Relaxed structures: amorphous SiO2/HfO2 with an oxide layer of 50% Ba and 50% Sn

Each slab has the added oxide between SiO2 below and HfO2 above. Learned potentials melted, quenched and relaxed it. DFT then relaxed only its middle, for up to 12 steps.

A slab (Ba4Hf24O108Si24Sn4), relaxed in r2SCAN:
164
Lattice="10.5 0 0 0 10.5 0 0 0 30" pbc="T T F"
O 0.8 4.905 5.469
O 2.121 7.28 5.453
O 0.813 2.128 5.814
O 10.127 7.461 5.824
O 3.674 9.359 5.758
O 4.831 1.484 5.862
O 3.021 3.514 5.929
Si 0.868 6.426 6.036
O 6.137 9.443 6.093
Si 1.425 3.586 6.217
O 0.05 10.174 6.227
Si 4.831 10.38 6.336
Si 3.241 7.932 6.424
Si 4.372 2.923 6.618
O 5.405 4.219 6.603
O 4.287 6.705 6.609
O 6.742 6.724 6.845
Si 9.913 8.779 6.777
Si 0.687 0.964 6.964
O 8.355 8.876 7.007
Si 6.857 8.357 7.089
Si 5.452 5.758 7.216
O 2.126 0.716 7.707
O 1.055 6.288 7.655
O 1.073 3.748 7.792
O 2.691 8.242 7.942
O 4.603 10.493 7.929
O 10.264 1.556 8.188
O 4.023 2.496 8.161
O 0.096 8.623 8.24
Si 1.317 7.613 8.545
Si 3.498 0.993 8.559
O 6.269 8.581 8.575
O 5.309 5.519 8.822
Si 0.381 2.865 8.947
O 9.711 3.623 9.839
O 3.651 0.842 10.133
O 1.507 2.598 10.113
O 1.334 7.136 10.075
Si 6.706 8.222 10.123
Si 5.311 5.611 10.419
O 8.288 8.556 10.392
O 6.561 6.684 10.611
O 5.792 4.081 10.793
O 2.846 8.972 10.996
O 4.033 6.029 11.227
O 5.863 9.1 11.239
Si 1.506 8.139 11.31
O 0.132 8.993 11.442
Si 3.121 10.495 11.37
Si 9.508 3.648 11.459
O 1.657 0.561 11.723
Si 1.331 2.113 11.656
Si 9.114 8.608 11.787
O 8.017 3.497 11.986
O 10.287 2.346 12.084
Si 6.411 3.609 12.18
O 10.215 4.913 12.214
O 4.086 0.197 12.635
O 5.991 2.079 12.581
O 9.067 7.18 12.578
O 2.327 2.841 12.743
O 1.73 7.442 12.739
O 8.334 9.596 12.838
Sn 6.467 8.946 13.11
O 5.947 4.617 13.332
Si 9.63 5.891 13.387
Si 5.065 1.148 13.504
Ba 3.366 5.359 13.473
O 6.009 0.045 14.242
Si 2.502 2.26 14.315
O 8.54 5.2 14.308
Si 1.176 7.766 14.255
O 1.808 0.842 14.405
O 6.287 7.473 14.367
O 4.162 2.113 14.48
O 0.283 6.403 14.453
O 0.282 9.074 14.549
Ba 8.628 1.593 14.998
O 1.915 3.43 15.245
Hf 6.716 5.255 15.164
O 2.472 7.957 15.18
O 6.822 3.345 15.817
O 4.711 5.039 15.901
Sn 1.645 10.023 15.886
Ba 4.767 8.055 16.443
Ba 8.902 8.196 16.401
O 3.46 10.225 16.659
O 7.916 0.154 16.81
O 0.546 1.218 16.813
Sn 5.08 3.26 16.848
O 7.227 6.177 16.881
Sn 1.411 3.046 17.229
O 3.324 2.327 17.3
O 0.542 9.174 17.295
O 0.065 4.446 17.533
O 5.668 1.587 17.834
Hf 3.952 0.568 18.488
O 5.492 4.326 18.589
O 5.52 9.674 18.607
Hf 0.379 0.12 18.725
Hf 7.233 0.336 18.666
O 2.42 4.404 18.672
O 2.282 6.96 18.721
O 9.19 6.616 18.803
O 5.485 6.973 18.761
O 9.036 9.675 18.887
Hf 7.248 5.875 18.954
O 2.263 9.983 18.976
Hf 0.584 5.734 19.051
O 1.119 2.023 19.178
Hf 3.893 5.809 19.266
O 7.319 1.94 19.821
O 3.979 2.026 20.018
Hf 5.841 3.089 20.287
Hf 2.273 3.178 20.347
Hf 2.207 8.454 20.332
Hf 5.594 8.483 20.35
O 7.355 7.301 20.382
Hf 9.154 8.29 20.354
O 0.457 7.329 20.462
O 0.701 4.577 20.649
O 7.135 4.645 20.576
O 3.873 7.227 20.689
O 0.384 9.832 20.698
O 7.249 9.784 20.685
O 3.925 4.505 20.785
O 3.977 9.769 20.756
O 2.162 3.375 22.387
O 5.659 3.377 22.389
O 9.16 3.372 22.391
O 2.161 8.623 22.403
O 5.659 8.625 22.403
O 9.16 8.621 22.401
O 2.161 0.649 22.59
O 5.664 0.65 22.592
O 9.161 0.644 22.595
O 2.16 5.902 22.587
O 5.666 5.901 22.592
O 9.163 5.899 22.588
Hf 0.411 4.787 22.873
Hf 3.912 4.789 22.873
Hf 7.413 4.787 22.876
Hf 0.413 10.035 22.886
Hf 3.911 10.037 22.886
Hf 7.41 10.035 22.888
Hf 2.163 2.126 23.972
Hf 5.662 2.125 23.973
Hf 9.162 2.121 23.975
Hf 2.162 7.368 23.982
Hf 5.663 7.37 23.984
Hf 9.163 7.368 23.982
O 0.414 3.416 24.343
O 3.908 3.417 24.343
O 7.408 3.414 24.345
O 0.412 0.977 24.404
O 3.912 0.978 24.403
O 7.412 0.976 24.408
O 0.411 6.221 24.404
O 3.912 6.223 24.402
O 7.417 6.221 24.406
O 0.412 8.663 24.358
O 3.91 8.663 24.358
O 7.407 8.662 24.359

A slab (Ba4Hf24O108Si24Sn4), relaxed in r2SCAN:
164
Lattice="10.5 0 0 0 10.5 0 0 0 30" pbc="T T F"
O 8.537 1.519 5.451
O 7.627 9.33 5.487
O 7.318 6.586 5.553
O 8.149 4.062 5.726
O 9.685 7.836 5.683
O 0.241 3.421 5.793
O 1.026 5.926 5.957
Si 9.214 2.897 6.11
O 5.529 4.662 6.098
Si 8.112 7.9 6.117
Si 7.677 0.293 6.181
O 2.837 4.144 6.345
Si 7.079 5.138 6.287
Si 0.442 7.311 6.535
O 6.146 0.677 6.615
Si 1.261 4.443 6.595
O 1.574 8.473 6.801
Si 4.309 4.074 7.023
O 4.557 2.524 7.335
O 8.451 0.153 7.599
O 9.367 2.627 7.708
O 7.882 7.853 7.738
Si 5.653 1.527 7.934
O 7.405 5.312 7.879
O 10.353 6.924 7.986
O 3.285 7.091 8.099
O 0.984 4.418 8.214
Si 2.449 8.462 8.185
Si 8.473 1.536 8.468
O 7.002 2.208 8.537
O 4.376 4.827 8.458
O 3.362 9.729 8.533
Si 7.291 6.694 8.727
O 5.745 7.101 8.875
Si 0.241 5.628 9.023
Si 4.351 6.326 9.034
O 5.089 0.849 9.254
O 1.831 8.264 9.752
O 9.473 5.074 9.863
Si 4.034 10.327 9.863
O 8.883 1.424 10.02
O 1.275 5.865 10.248
O 7.811 6.905 10.226
O 3.774 6.416 10.548
O 4.907 9.243 10.707
O 2.947 0.526 10.78
Si 2.213 7.057 10.778
Si 8.723 5.913 11.109
O 7.385 10.264 11.316
Si 8.008 1.316 11.425
O 6.798 2.448 11.557
O 7.848 4.764 11.851
Si 5.982 9.649 11.864
O 0.682 10.153 11.939
Si 1.988 0.457 12.094
O 9.688 6.556 12.151
O 5.245 4.552 12.261
Si 6.665 3.809 12.437
O 2.387 7.114 12.383
O 1.955 2.087 12.495
Ba 10.375 3.654 12.475
O 8.975 1.522 12.641
O 5.383 0.427 12.654
Sn 3.874 5.827 12.905
O 6.164 8.426 12.889
Ba 9.344 9.041 13.173
O 2.896 10.415 13.382
O 2.631 4.377 13.451
Si 4.332 0.549 13.835
Si 2.68 2.799 13.796
O 7.023 3.621 14.048
O 4.143 2.147 14.091
O 4.631 6.613 14.511
O 9.561 3.058 14.93
Sn 5.568 8.326 14.853
O 10.061 0.158 15.062
O 1.749 2.429 15.06
O 4.727 10.153 15.108
Si 7.961 3.301 15.328
O 7.481 8.547 15.373
Si 9.538 1.502 15.663
O 7.895 1.758 15.934
O 1.567 7.724 15.857
Ba 1.932 10.079 16.14
O 7.827 4.448 16.484
O 2.943 4.653 16.586
O 5.32 8.128 16.86
Hf 1.8 3.065 16.957
O 0.434 4.763 17.019
Sn 1.926 6.303 17.027
O 10.425 1.717 17.052
Hf 7.394 8.407 17.328
O 3.406 2.001 17.511
O 8.981 7.159 17.517
Ba 5.209 4.767 17.633
Hf 9.221 5.046 17.911
O 3.446 6.706 18.422
O 8.549 9.615 18.499
O 5.968 2.545 18.731
O 6.487 6.992 18.675
O 3.421 9.861 18.651
O 6.005 9.959 18.717
O 0.93 6.723 18.772
Sn 4.633 1.063 18.851
O 1.119 2.832 18.898
O 0.612 9.973 18.913
O 8.823 3.275 18.999
Hf 4.666 8.221 18.989
Hf 10.135 1.415 19.137
Hf 9.96 8.156 19.238
O 9.016 5.94 19.705
O 3.393 4.662 20.093
O 8.54 1.12 20.334
Hf 7.229 2.801 20.263
Hf 2.217 6.355 20.348
Hf 7.338 9.963 20.342
O 3.298 1.302 20.355
Hf 2.11 9.929 20.355
Hf 2.242 3.132 20.509
Hf 7.339 6.562 20.469
O 3.283 8.169 20.542
O 6.484 4.691 20.696
O 8.543 8.299 20.66
O 5.961 8.257 20.807
O 6.047 1.121 20.854
O 0.772 1.201 20.856
O 0.97 4.742 20.941
O 0.777 8.227 20.862
O 1.99 2.953 22.52
O 7.237 2.957 22.5
O 1.988 6.457 22.523
O 7.236 6.462 22.502
O 1.99 9.959 22.521
O 7.235 9.968 22.498
O 4.708 2.96 22.703
O 9.963 2.954 22.707
O 4.706 6.461 22.7
O 9.963 6.458 22.71
O 4.706 9.961 22.701
O 9.962 9.957 22.706
Hf 0.58 1.206 23.002
Hf 5.825 1.211 22.982
Hf 0.577 4.706 23.005
Hf 5.824 4.711 22.983
Hf 0.579 8.209 23.005
Hf 5.823 8.212 22.981
Hf 3.245 2.957 24.102
Hf 8.485 2.955 24.088
Hf 3.245 6.458 24.102
Hf 8.486 6.459 24.089
Hf 3.245 9.958 24.103
Hf 8.486 9.959 24.087
O 1.949 1.21 24.479
O 4.394 1.207 24.52
O 7.193 1.215 24.459
O 9.635 1.205 24.521
O 1.948 4.708 24.479
O 4.392 4.71 24.517
O 7.192 4.713 24.456
O 9.632 4.705 24.52
O 1.949 8.21 24.48
O 4.393 8.208 24.519
O 7.193 8.218 24.452
O 9.633 8.209 24.522

A slab (Ba4Hf24O108Si24Sn4), relaxed in r2SCAN:
164
Lattice="10.5 0 0 0 10.5 0 0 0 29" pbc="T T F"
O 0.289 7.352 5.023
O 8.168 8.371 5.021
O 7.539 0.433 5.181
O 8.546 5.795 5.23
O 2.95 8.216 5.228
O 5.524 9.154 5.152
O 7.878 3.098 5.556
Si 9.219 7.242 5.556
Si 7.068 9.426 5.623
O 3.415 0.221 5.883
O 9.895 1.526 5.95
O 10.325 4.081 5.928
Si 1.636 7.568 5.949
Si 4.06 9.236 5.882
Si 8.732 4.411 6.049
Si 8.265 1.59 6.058
O 1.94 2.366 6.076
Si 0.412 2.685 6.492
O 2.099 6.208 6.722
Si 2.875 1.327 6.927
O 1.203 8.597 7.139
O 9.375 7.399 7.173
O 7.112 9.356 7.255
O 4.313 8.902 7.433
O 7.849 1.303 7.637
O 4.19 2.051 7.573
O 8.316 4.594 7.593
Si 10.303 8.498 7.936
O 9.588 9.929 7.886
O 1.874 0.763 8.117
O 0.317 2.795 8.121
O 5.764 4.244 8.122
O 3.12 4.274 8.147
Si 2.657 5.803 8.196
Si 8.041 10.284 8.222
Si 4.426 3.384 8.475
O 3.954 6.67 8.652
Si 7.247 4.431 8.811
Si 4.266 8.22 8.9
Si 0.969 1.688 9.068
O 1.511 5.985 9.275
O 10.415 8.01 9.494
O 5.712 8.498 9.547
O 7.511 3.112 9.732
O 7.333 5.702 9.809
O 7.614 10.212 9.751
O 4.351 3.021 10.024
O 3.224 8.782 10.004
O 5.125 0.543 10.283
Si 0.596 6.728 10.395
Si 6.152 9.788 10.411
O 0.788 1.601 10.573
Si 4.774 1.907 11.102
O 10.218 5.663 11.132
Si 7.605 2.857 11.347
Si 7.297 5.824 11.454
O 1.516 7.543 11.497
Si 2.824 8.506 11.584
O 8.733 1.882 11.829
O 6.095 2.425 11.887
O 6.422 9.428 11.91
Ba 9.28 9.569 11.945
O 7.873 4.351 12.031
O 5.764 5.904 12.013
O 3.494 1.819 12.078
O 7.889 7.169 12.135
O 2.327 9.944 12.154
Ba 0.117 3.444 12.53
O 3.939 7.926 12.593
Sn 5.96 7.744 12.979
Si 2.905 0.651 13.066
O 1.676 1.256 13.932
O 4.139 0.22 13.972
O 10.261 9.883 14.024
Ba 6.247 4.009 14.41
O 6.498 9.163 14.433
O 6.077 6.672 14.746
Si 0.547 0.435 14.882
O 7.081 1.389 14.97
O 10.111 1.719 15.336
Hf 5.398 0.352 15.448
O 9.07 6.96 15.534
O 4.193 4.724 15.696
Ba 3.256 6.996 15.651
Sn 7.311 7.917 15.777
O 8.389 4.438 16.133
O 0.576 5.152 16.248
O 1.181 10.186 16.179
Sn 8.49 1.21 16.326
O 4.805 2.054 16.343
Si 9.516 5.61 16.295
O 4.612 9.274 16.513
O 8.148 9.68 16.526
Hf 4.355 3.748 17.339
O 7.319 2.238 17.655
O 6.984 7.661 17.738
O 2.502 3.024 17.827
O 9.645 0.562 18.042
O 2.893 5.551 18.006
O 9.394 5.808 17.964
O 6.117 4.926 18.097
Hf 1.02 9.883 18.123
O 2.824 0.443 18.182
O 9.886 3.24 18.15
Hf 1.104 4.367 18.201
Hf 7.991 4.101 18.259
Sn 4.333 9.616 18.441
O 6.246 10.417 18.36
O 2.381 8.379 18.503
Hf 8.091 9.413 18.584
O 10.056 8.5 18.657
O 4.692 2.703 19.294
O 4.721 7.918 19.39
Hf 6.269 6.572 19.467
Hf 6.365 1.566 19.583
Hf 2.83 1.839 19.611
Hf 2.967 6.73 19.586
Hf 9.834 1.86 19.685
Hf 9.568 6.864 19.684
O 7.986 2.845 19.949
O 1.115 2.99 19.92
O 0.983 5.825 19.872
O 0.957 0.371 19.994
O 8.023 5.445 20.02
O 7.879 7.97 19.998
O 4.472 0.3 20.146
O 8.113 0.292 20.114
O 4.549 5.577 20.16
O 2.779 1.456 21.741
O 6.276 1.453 21.74
O 9.779 1.451 21.74
O 2.772 6.704 21.736
O 6.279 6.702 21.738
O 9.781 6.701 21.738
O 2.777 4.178 21.931
O 6.279 4.176 21.931
O 9.778 4.173 21.927
O 2.779 9.43 21.932
O 6.278 9.426 21.93
O 9.779 9.425 21.929
Hf 1.029 0.046 22.223
Hf 4.529 0.046 22.224
Hf 8.029 0.043 22.222
Hf 1.027 5.295 22.22
Hf 4.528 5.293 22.219
Hf 8.03 5.293 22.22
Hf 2.778 2.71 23.324
Hf 6.278 2.708 23.323
Hf 9.778 2.709 23.322
Hf 2.777 7.958 23.32
Hf 6.278 7.959 23.319
Hf 9.778 7.958 23.32
O 1.028 1.418 23.695
O 4.529 1.419 23.696
O 8.028 1.417 23.692
O 1.026 3.86 23.749
O 4.527 3.86 23.749
O 8.03 3.859 23.75
O 1.028 6.667 23.693
O 4.524 6.668 23.687
O 8.03 6.667 23.69
O 1.027 9.109 23.75
O 4.529 9.108 23.749
O 8.027 9.108 23.749

A slab (Ba4Hf24O108Si24Sn4), relaxed in r2SCAN:
164
Lattice="10.5 0 0 0 10.5 0 0 0 30" pbc="T T F"
O 8.62 4.161 5.443
O 5.714 4.137 5.635
O 0.747 5.16 5.601
O 2.702 7.331 5.728
O 5.277 7.773 5.915
O 3.892 2.138 6.063
Si 7.195 4.681 6.113
O 7.341 6.293 6.052
O 3.81 9.864 6.24
Si 10.064 4.243 6.263
Si 2.022 5.938 6.318
O 3.202 4.806 6.351
Si 4.367 3.67 6.486
Si 3.845 8.242 6.483
O 0.061 2.708 6.612
O 7.486 8.92 6.701
Si 6.628 7.547 6.769
O 9.301 0.423 6.881
Si 3.911 0.792 7.021
Si 8.727 9.537 7.532
O 9.757 8.275 7.614
Si 9.943 1.676 7.736
O 7.202 4.192 7.651
O 9.688 4.899 7.714
O 1.394 6.51 7.7
O 2.667 0.768 8.032
O 5.21 1.019 8.017
O 4.679 3.568 8.075
O 3.847 7.892 8.087
O 6.277 7.185 8.336
Si 0.535 7.675 8.421
Si 8.517 4.153 8.571
O 8.979 2.593 8.688
O 1.433 8.998 8.665
O 0.371 0.977 8.867
Si 5.148 2.332 9.004
O 8.257 10.079 8.983
Si 1.675 0.043 9.069
Si 4.896 7.31 9.193
O 0.071 6.901 9.741
O 6.522 2.376 9.843
O 4.308 5.953 9.861
O 8.216 4.859 9.965
O 3.968 2.29 10.215
O 5.223 8.288 10.443
O 2.114 0.136 10.641
Si 8.715 9.956 10.561
O 10.287 9.674 10.779
Si 0.966 6.851 11.067
O 1.95 8.141 11.144
O 8.395 0.928 11.162
O 2.02 5.619 11.197
Si 7.149 1.956 11.29
Si 3.652 5.655 11.318
O 8.046 8.697 11.35
Si 1.235 9.564 11.505
Si 8.371 4.703 11.566
Si 3.374 2.756 11.678
O 4.107 4.232 11.922
O 9.9 4.45 11.908
O 1.818 3.019 12.047
O 7.537 3.358 12.029
Si 5 8.214 12.047
O 6.108 1.099 12.159
O 7.777 6.062 12.24
O 10.381 7.052 12.21
O 4.12 6.848 12.343
O 4.322 9.608 12.464
Si 7.881 7.663 12.611
O 3.71 1.642 12.836
Si 4.889 0.534 13.043
O 6.3 7.985 13.008
O 1.06 9.583 13.106
Sn 0.752 4.209 13.283
O 8.789 7.956 13.938
Sn 0.379 7.761 13.981
O 1.277 5.928 14.187
O 5.267 0.37 14.564
O 0.09 3.013 14.643
Ba 1.585 0.93 14.927
Ba 4.719 6.266 15.166
O 5.071 3.813 15.457
O 3.288 8.949 15.619
O 0.624 8.605 15.717
Ba 7.905 3.487 16.033
Sn 4.745 10.095 16.331
O 6.894 5.944 16.596
Ba 8.547 8.238 16.709
O 3.437 1.125 16.829
O 6.292 1.457 16.86
Hf 4.768 2.782 17.02
O 2.985 6.548 17.073
O 6.33 9.307 17.13
Hf 2.093 8.31 17.218
O 8.729 0.193 17.884
O 0.436 7.482 18.214
O 3.859 9.352 18.231
O 6.003 3.766 18.321
O 3.553 3.751 18.384
O 8.606 4.436 18.536
Hf 6.757 5.688 18.53
O 1.307 9.854 18.515
Hf 6.767 0.379 18.581
O 1.309 1.871 18.577
O 1.192 4.894 18.856
Sn 3.075 5.668 18.859
O 8.176 6.994 18.911
Hf 2.974 0.708 19.03
Hf 10.208 0.642 19.088
O 4.913 1.446 19.078
Hf 9.94 6.043 19.245
O 5.036 6.616 19.188
O 2.695 7.436 19.744
O 7.496 1.69 19.854
Hf 4.766 3.247 20.142
Hf 4.574 8.475 20.085
O 6.169 9.599 20.066
Hf 1.315 3.311 20.155
O 10.067 2.199 20.297
Hf 8.342 3.375 20.28
Hf 1.042 8.485 20.29
O 2.986 2.12 20.517
O 6.556 4.474 20.649
O 3.048 9.842 20.646
O 10.201 9.986 20.646
O 10.047 4.579 20.742
O 3.214 4.668 20.669
O 10.298 7.141 20.788
O 1.325 3.424 22.33
O 4.823 3.429 22.327
O 8.332 3.424 22.329
O 1.328 8.673 22.337
O 4.827 8.678 22.335
O 8.336 8.672 22.338
O 1.324 0.701 22.533
O 4.825 0.703 22.527
O 8.328 0.699 22.531
O 1.326 5.951 22.53
O 4.828 5.955 22.523
O 8.329 5.952 22.527
Hf 3.077 4.841 22.811
Hf 6.577 4.842 22.81
Hf 10.078 4.839 22.815
Hf 3.074 10.089 22.82
Hf 6.576 10.09 22.819
Hf 10.078 10.087 22.824
Hf 1.325 2.178 23.918
Hf 4.824 2.179 23.912
Hf 8.326 2.176 23.916
Hf 1.328 7.424 23.922
Hf 4.829 7.425 23.917
Hf 8.331 7.423 23.921
O 3.076 1.033 24.342
O 6.574 1.032 24.34
O 10.074 1.031 24.346
O 3.074 3.474 24.286
O 6.574 3.472 24.282
O 10.075 3.472 24.291
O 3.081 6.278 24.339
O 6.578 6.279 24.338
O 10.077 6.277 24.343
O 3.076 8.721 24.294
O 6.579 8.721 24.291
O 10.081 8.719 24.3

A slab (Ba4Hf24O108Si24Sn4), relaxed in r2SCAN:
164
Lattice="10.5 0 0 0 10.5 0 0 0 30" pbc="T T F"
O 6.755 5.609 5.446
O 3.919 6.022 5.436
O 9.316 6.219 5.453
O 10.026 8.776 5.452
O 8.464 3.611 5.62
O 1.366 6.71 5.618
O 8.96 0.891 5.835
Si 8.218 5.173 6.019
Si 10.4 7.28 6.02
O 2.693 2.35 6.133
Si 5.292 5.45 6.119
O 5.055 3.831 6.187
O 0.951 0.298 6.3
Si 9.948 10.167 6.302
Si 8.991 2.382 6.539
Si 2.692 6.386 6.47
O 4.995 1.237 6.827
Si 4.161 2.634 6.804
O 0.071 2.704 6.811
Si 1.38 1.749 6.898
O 3.12 7.67 7.364
O 5.299 9.043 7.438
O 5.401 6.365 7.486
O 2.547 5.173 7.563
O 8.339 5.241 7.638
O 10.437 7.407 7.651
O 9.418 9.768 7.801
O 8.08 2.36 7.893
Si 5.199 0.071 7.953
Si 4.609 7.704 8.021
O 3.86 3.095 8.326
O 1.715 1.569 8.461
O 6.625 0.3 8.661
Si 9.597 8.398 8.65
O 3.906 0.121 8.931
Si 3.162 4.442 8.891
O 8.208 7.57 8.92
Si 7.15 1.819 9.084
O 6.125 3.077 9.114
Si 8.342 5.941 9.079
Si 2.527 0.652 9.523
O 4.603 7.83 9.622
O 4.432 5.045 9.746
O 6.994 5.512 9.861
O 1.702 9.878 9.944
O 9.634 5.779 10.031
O 2.038 4.134 10.054
Si 5.876 4.364 10.06
O 10.081 8.815 10.09
O 7.587 1.711 10.653
O 3.217 1.437 10.792
Si 3.956 8.123 11.087
Si 0.933 8.863 11.114
O 2.384 7.951 11.245
O 4.475 9.605 11.55
O 6.082 3.786 11.571
Si 1.672 3.952 11.672
Si 9.947 6.117 11.653
Ba 7.376 8.28 11.724
Si 4.062 0.643 11.942
Si 6.745 2.318 11.968
O 4.813 7.075 12.019
O 0.149 7.554 11.96
O 1.236 2.416 12.124
O 0.384 4.855 12.053
O 0.722 10.134 12.194
O 5.484 1.318 12.252
O 8.544 6.144 12.436
O 2.916 4.519 12.549
Si 1.397 0.96 12.885
O 2.999 0.66 13.171
O 7.691 2.381 13.227
Sn 4.183 5.765 13.361
O 6.944 8.826 14.228
O 0.658 0.977 14.328
O 5.272 4.665 14.447
Ba 7.766 4.705 14.428
O 4.043 7.19 14.842
Ba 8.399 0.553 14.855
Sn 5.732 8.021 15.507
O 1.342 3.257 15.9
Sn 1.446 1.268 16.143
O 3.361 0.754 16.406
O 8.735 3.121 16.382
O 6.616 6.562 16.501
O 5.978 1.601 16.645
O 10.301 10.434 16.636
Ba 3.552 5.022 16.787
O 5.406 9.489 16.877
Si 4.809 0.554 17.078
Hf 0.04 3.809 17.422
O 1.092 5.498 17.403
Hf 7.468 2.523 17.827
O 1.019 1.976 17.95
O 6.388 4.263 18.108
O 7.867 8.336 18.315
Sn 9.495 9.583 18.263
O 7.766 0.442 18.438
Hf 7.33 6.304 18.412
O 9.173 5.439 18.453
O 2.817 7.187 18.739
O 4.81 0.515 18.75
O 9.274 2.804 18.843
O 0.113 8.137 18.837
Hf 6.195 9.356 19.138
O 3.821 4.059 19.178
Hf 0.87 6.417 19.196
O 5.638 7.414 19.231
O 0.831 4.072 19.625
O 2.02 0.168 19.713
Hf 0.704 1.7 19.854
O 9.86 0.104 19.982
O 7.097 2.549 20.016
Hf 5.668 4.048 20.09
O 7.296 5.31 20.276
Hf 9.114 4.352 20.413
Hf 3.803 7.358 20.386
Hf 3.621 0.738 20.561
Hf 8.171 0.97 20.643
Hf 2.66 4.229 20.778
O 4.467 9.345 20.829
O 7.1 9.852 20.767
O 2.14 6.159 20.869
O 10.083 5.913 21.013
O 2.179 2.283 21.067
O 4.745 2.478 21.092
O 4.683 5.631 21.066
O 9.739 2.422 21.186
O 3.481 0.659 22.706
O 8.732 0.664 22.703
O 3.485 4.16 22.706
O 8.735 4.165 22.705
O 3.487 7.665 22.709
O 8.738 7.657 22.706
O 0.756 0.659 22.899
O 6.006 0.66 22.903
O 0.76 4.16 22.901
O 6.01 4.161 22.9
O 0.765 7.659 22.9
O 6.012 7.658 22.902
Hf 4.892 2.411 23.19
Hf 10.142 2.41 23.187
Hf 4.896 5.909 23.19
Hf 10.144 5.91 23.19
Hf 4.893 9.408 23.191
Hf 10.145 9.408 23.186
Hf 2.227 0.658 24.288
Hf 7.477 0.66 24.288
Hf 2.228 4.157 24.29
Hf 7.479 4.16 24.289
Hf 2.231 7.658 24.291
Hf 7.481 7.659 24.29
O 1.078 2.407 24.716
O 3.519 2.409 24.658
O 6.329 2.412 24.717
O 8.769 2.412 24.656
O 1.081 5.91 24.72
O 3.522 5.907 24.659
O 6.332 5.909 24.719
O 8.773 5.91 24.662
O 1.08 9.408 24.715
O 3.522 9.411 24.664
O 6.331 9.408 24.716
O 8.771 9.412 24.654

A slab (Ba4Hf24O108Si24Sn4), relaxed in r2SCAN:
164
Lattice="10.5 0 0 0 10.5 0 0 0 30" pbc="T T F"
O 10.09 9.16 5.446
O 9.346 1.275 5.53
O 10.116 6.56 5.516
O 9.196 4.045 5.662
O 2.081 8.043 5.756
Si 0.441 7.893 6.027
O 7.469 5.895 6.196
Si 9.2 10.285 6.222
Si 9.087 5.543 6.307
O 4.703 9.292 6.346
O 7.614 9.796 6.318
O 5.853 1.203 6.512
Si 9.341 2.633 6.451
O 4.55 5.86 6.503
Si 3.198 8.731 6.828
Si 6.062 10.117 6.858
O 5.995 3.833 6.973
Si 6.083 5.442 6.97
O 8.076 2.392 7.431
O 0.166 2.857 7.353
O 2.293 9.936 7.422
Si 6.465 2.39 7.455
O 10.027 10.475 7.627
Si 3.392 6.002 7.704
O 0.282 7.858 7.669
O 1.754 5.787 7.771
O 9.614 5.577 7.884
O 3.493 7.612 7.981
Si 1.002 10.329 8.322
O 6.267 6.156 8.412
Si 0.398 6.431 8.479
O 6.15 9.936 8.474
O 3.85 4.76 8.674
O 1.461 1.271 8.903
Si 0.568 2.601 8.895
O 6.029 2.026 8.973
O 1.382 3.814 9.609
O 0.885 9.401 9.645
Si 5.851 0.526 9.661
O 9.766 2.42 9.873
Si 6.602 6.174 9.972
O 0.364 6.526 10.056
O 4.348 0.583 10.274
Si 4.162 4.89 10.271
O 8.105 6.044 10.452
O 5.906 7.531 10.511
O 5.762 4.859 10.587
O 3.66 6.381 10.76
O 6.887 0.249 10.867
O 3.46 3.686 11.126
Si 1.82 3.793 11.181
Si 1.038 9.393 11.241
Si 9.772 2.565 11.507
Si 4.603 7.531 11.47
Si 0.885 6.599 11.595
O 2.066 0.048 11.727
Si 3.722 0.109 11.735
O 1.707 7.972 11.732
O 4.122 9.019 11.723
O 0.881 2.708 11.916
O 1.61 5.207 11.921
O 8.923 3.85 12.021
O 10.111 9.442 11.98
O 9.048 1.342 12.201
Sn 8.204 9.963 12.204
Sn 8.587 5.753 12.347
Ba 6.394 2.512 12.622
O 7.54 8.043 12.566
O 10.209 6.698 12.681
O 4.222 0.987 12.952
O 5.011 6.995 12.961
O 7.146 5.77 13.639
Si 6.511 7.289 13.6
O 7.687 10.472 13.987
Ba 0.301 0.224 14.669
O 6.02 2.821 14.985
O 6.251 8.018 14.987
O 9.172 8.177 15.1
O 0.394 2.663 15.225
O 9.38 4.941 15.192
Ba 3.58 1.978 15.591
Hf 7.636 9.483 15.742
Si 9.767 3.511 15.942
Sn 9.929 6.673 16.031
Ba 3.791 7.631 15.992
O 2.296 9.998 16.246
Si 6.752 2.306 16.31
O 8.34 2.725 16.296
O 6.3 0.643 16.372
O 1.353 6.343 16.381
O 9.11 0.038 16.466
O 3.724 4.442 16.983
O 10.428 4.034 17.42
O 6.003 2.918 17.632
Hf 2.005 5.001 17.846
O 8.979 6.694 17.767
O 5.918 6.8 17.793
O 7.286 9.128 17.792
O 0.521 1.013 18.144
O 3.836 1.098 18.139
O 0.328 8.953 18.126
O 4.025 9.067 18.132
Hf 2.095 10.065 18.188
Hf 5.294 5.004 18.327
Hf 9.163 10.305 18.47
Hf 5.714 10.45 18.482
O 7.491 1.11 18.687
Sn 9.291 5.008 18.847
O 3.4 6.128 18.807
O 7.316 4.651 18.852
O 2.08 3.409 19.224
O 0.724 5.88 19.233
Hf 7.226 7.509 19.351
Hf 7.069 2.752 19.735
Hf 0.155 7.75 19.749
Hf 0.401 2.147 19.755
Hf 3.715 2.253 19.777
Hf 4.077 7.778 19.752
O 8.872 8.754 19.79
O 9.194 3.302 19.86
O 5.156 3.675 19.929
O 2.125 8.478 19.851
O 5.829 8.916 19.891
O 2.122 0.948 20.25
O 5.489 1.112 20.183
O 5.599 6.326 20.226
O 9.494 0.786 20.254
O 8.943 6.33 20.295
O 0.332 2.163 21.873
O 3.843 2.157 21.877
O 7.343 2.162 21.875
O 0.327 7.41 21.87
O 3.842 7.407 21.872
O 7.331 7.413 21.873
O 0.332 4.886 22.064
O 3.835 4.881 22.061
O 7.332 4.886 22.066
O 0.337 10.137 22.059
O 3.84 10.134 22.065
O 7.338 10.135 22.07
Hf 2.088 0.753 22.356
Hf 5.591 0.752 22.359
Hf 9.088 0.757 22.357
Hf 2.084 6 22.351
Hf 5.584 6.004 22.356
Hf 9.081 6.005 22.354
Hf 0.334 8.67 23.45
Hf 0.333 3.42 23.455
Hf 3.836 3.419 23.456
Hf 7.335 3.419 23.456
Hf 3.837 8.667 23.453
Hf 7.337 8.667 23.457
O 2.085 2.128 23.824
O 5.592 2.129 23.828
O 9.088 2.129 23.83
O 2.084 7.377 23.816
O 5.586 7.377 23.829
O 9.082 7.378 23.826
O 2.084 4.569 23.881
O 5.581 4.57 23.885
O 9.083 4.571 23.883
O 2.085 9.817 23.881
O 5.585 9.819 23.887
O 9.091 9.82 23.883
